Relaxed point defects in K4Pd3S2 (P-3m1)

Each is one defect in a periodic cell, named by the atoms that it adds and removes. Nearby atoms may have rearranged, and its site needn't be the most stable one. Unless it was free, the lattice is the bulk crystal's, which may come from another functional.

One S vacancy (K24Pd18S11), relaxed in r2SCAN:
53
Lattice="-8.6584 -4.9989 0 8.6584 -4.9989 0 0 0 15.4852" pbc="T T T"
Pd -1.388 -7.466 0.037
Pd 1.388 -7.466 0.037
Pd 0 -5.063 0.037
K 0 -9.958 1.562
K -2.852 -5.019 1.562
K 2.852 -5.019 1.562
S -2.886 -1.666 1.726
S 2.886 -1.666 1.726
K -5.681 -3.386 2.725
K 5.681 -3.386 2.725
K 0 -3.227 2.725
K 0 -6.665 4.956
K -2.886 -1.666 4.956
K 2.886 -1.666 4.956
S -2.883 -8.33 5.933
S 2.883 -8.33 5.933
S 0 -3.336 5.933
K -2.889 -4.997 6.111
K 2.889 -4.997 6.111
K 0 -0.004 6.111
Pd -4.326 -7.497 7.716
Pd -1.44 -7.497 7.717
Pd 1.44 -7.497 7.717
Pd 4.326 -7.497 7.716
Pd -5.775 -4.997 7.716
Pd 0 -5.002 7.717
Pd 5.775 -4.997 7.716
Pd -1.443 -2.503 7.716
Pd 1.443 -2.503 7.716
K -2.889 -4.997 9.33
K 2.889 -4.997 9.33
K 0 -0.003 9.33
S 0 -6.665 9.512
S -2.886 -1.666 9.495
S 2.886 -1.666 9.495
K -2.883 -8.329 10.483
K 2.883 -8.329 10.483
K 0 -3.337 10.483
K -2.886 -1.666 12.69
K 2.886 -1.666 12.69
K 0 -6.665 12.763
S -5.744 -3.349 13.677
S 0 -3.3 13.677
S 5.744 -3.349 13.677
K 0 -9.959 13.861
K -2.852 -5.018 13.861
K 2.852 -5.018 13.861
Pd -4.317 -7.494 15.45
Pd 4.317 -7.494 15.45
Pd -5.782 -4.991 15.45
Pd 5.782 -4.991 15.45
Pd -1.441 -2.512 15.45
Pd 1.441 -2.512 15.45
